Relaxed surfaces of NiTi2Si2 (P4/mbm)

Miller indices refer to the conventional cell with roughly a = 6.1 Å, c = 3.7 Å. A slab's termination, or an adsorbate's site, needn't be the most stable one. Unless it was free, the lattice is the bulk crystal's, which may come from another functional.

A (111) slab (16 Ni, 32 Si and 32 Ti atoms), relaxed in r2SCAN:
80
Lattice="7.1048 0 0 2.9095 13.5761 0 0 0 26.0905" pbc="T T F"
Si 4.754 8.127 7.409
Si 6.142 9.996 7.412
Si 3.485 5.275 7.932
Ti 5.491 3.785 8.046
Ti 3.601 10.459 7.959
Si 8.601 12.027 7.997
Ti 4.99 0.747 8.884
Ti 1.139 5.221 8.885
Ni 5.331 6.465 8.874
Ti 2.776 7.577 8.877
Ni 7.902 9.928 8.87
Ti 6.126 12.062 8.863
Ni 2.898 3.221 9.003
Ni 3.242 13.275 8.99
Si 2.271 0.988 9.067
Si 7.245 7.72 9.062
Ti 7.342 2.465 9.703
Ti 5.214 9.233 9.801
Si 6.142 4.795 10.24
Si 2.629 9.705 10.216
Si 4.043 11.569 10.223
Si 4.769 2.892 10.254
Ti 3.55 5.244 10.614
Ti 8.536 12.055 10.665
Si 3.569 0.003 10.945
Si 1.482 6.754 10.974
Ti 1.005 0.148 11.54
Ti 7.678 9.157 11.55
Ti 2.661 2.393 11.56
Ti 6.028 6.929 11.57
Ni 3.298 8.03 11.642
Ni 5.837 11.451 11.635
Ni 5.403 1.233 11.662
Ni 7.912 4.655 11.665
Si 7.203 2.547 12.267
Si 5.114 9.334 12.284
Ti 5.185 4.038 12.615
Ti 3.099 10.821 12.57
Si 2.615 4.476 13.036
Si 4.011 6.371 13.039
Si 7.627 11.248 13.051
Si 9.023 13.143 13.054
Ti 3.543 0.005 13.475
Ti 8.539 6.798 13.521
Si 1.525 1.496 13.824
Si 6.524 8.285 13.806
Ni 3.325 2.81 14.429
Ni 8.34 9.589 14.448
Ni 3.726 12.964 14.425
Ti 6.068 1.65 14.531
Ni 5.801 6.168 14.455
Ti 3.96 8.462 14.541
Ti 5.61 10.69 14.521
Ti 7.724 3.895 14.55
Si 5.159 4.04 15.145
Si 3.051 10.865 15.116
Ti 3.102 5.565 15.426
Ti 8.088 12.375 15.476
Si 3.959 1.151 15.837
Si 7.595 6.05 15.867
Si 1.904 7.914 15.874
Si 5.495 12.824 15.851
Ti 6.424 8.386 16.29
Ti 1.386 1.578 16.387
Si 6.458 3.055 17.023
Si 4.393 9.899 17.029
Ni 5.83 0.822 17.088
Ni 1.291 4.345 17.1
Ti 3.738 3.296 17.206
Ti 5.512 5.558 17.227
Ni 3.736 7.691 17.22
Ti 8.862 10.042 17.214
Ni 6.307 11.154 17.216
Ti 3.394 12.398 17.206
Ti 3.238 0.258 18.044
Si 3.037 5.592 18.093
Ti 8.037 7.16 18.131
Si 8.153 12.345 18.159
Si 5.496 7.624 18.679
Si 6.884 9.492 18.682

A (001) slab (6 Ni, 12 Si and 12 Ti atoms), relaxed in r2SCAN with the first 10 atoms held:
30
Lattice="5.9644 0 0 0 5.9644 0 0 0 24.3512" pbc="T T F"
Ni 0 0 11.21
Si 3.807 0.825 11.21
Si 0.825 2.157 11.21
Ni 2.982 2.982 11.21
Si 5.139 3.807 11.21
Si 2.157 5.139 11.21
Ti 1.982 1 13.141
Ti 4.964 1.982 13.141
Ti 1 3.982 13.141
Ti 3.982 4.964 13.141
Si 3.826 0.844 7.263
Si 0.844 2.138 7.263
Si 5.121 3.826 7.263
Si 2.138 5.121 7.263
Ni 0 0 7.632
Ni 2.982 2.982 7.632
Ti 1.986 0.996 9.283
Ti 4.968 1.986 9.283
Ti 0.996 3.978 9.283
Ti 3.978 4.968 9.283
Ni 0 0 15.051
Si 3.807 0.825 15.076
Si 0.825 2.157 15.076
Ni 2.982 2.982 15.051
Si 5.14 3.807 15.076
Si 2.157 5.14 15.076
Ti 1.988 0.995 16.956
Ti 4.97 1.988 16.956
Ti 0.995 3.977 16.956
Ti 3.977 4.97 16.956

A (111) slab (8 Ni, 16 Si and 16 Ti atoms), relaxed in r2SCAN with the first 16 atoms held:
40
Lattice="7.1048 0 0 2.0976 6.7881 0 0 0 25.6216" pbc="T T F"
Ti 5.216 6.468 10.667
Si 3.196 4.978 10.986
Ni 0.406 0.299 11.621
Ti 2.294 2.555 11.621
Ni 5.007 3.693 11.621
Ti 7.72 4.832 11.621
Si 6.818 2.409 12.257
Ti 4.798 0.919 12.576
Si 2.217 0.465 13.045
Si 5.7 5.375 13.045
Ti 3.119 4.921 13.514
Si 1.099 3.431 13.833
Ti 7.301 1.008 14.469
Ni 2.909 2.146 14.469
Ti 5.622 3.284 14.469
Ni 7.511 5.54 14.469
Si 0.73 1.718 7.404
Si 6.458 3.584 7.404
Ti 5.267 1.265 7.952
Si 5.26 6.5 7.972
Ni 2.465 1.791 8.911
Ti 4.493 4.169 8.861
Ni 7.041 5.22 8.911
Ti 2.806 6.456 8.861
Si 1.854 3.988 9.105
Ti 6.917 2.482 9.788
Si 5.714 0.132 10.209
Si 4.317 2.027 10.209
Si 4.752 0.885 15.129
Ti 4.791 6.154 15.474
Si 3.575 3.801 15.854
Si 2.184 5.688 15.854
Ti 8.105 3.358 16.38
Si 6.088 1.87 17
Ni 0.946 0.585 17.095
Ni 5.439 4.125 17.095
Ti 3.372 1.674 17.214
Ti 7.196 6.121 17.214
Ti 2.835 4.711 18.043
Si 4.844 6.194 18.155
